Relaxed crystal structures

La4Al2O (I4/mmm), relaxed in r2SCAN:
{"group": "I4/mmm", "cell": {"a": 4.896, "c": 16.886}, "sites": [["La", "4c", 0, 0.5, 0], ["La", "4e", 0, 0, 0.1763], ["Al", "4e", 0, 0, 0.3653], ["O", "2a", 0, 0, 0]]}
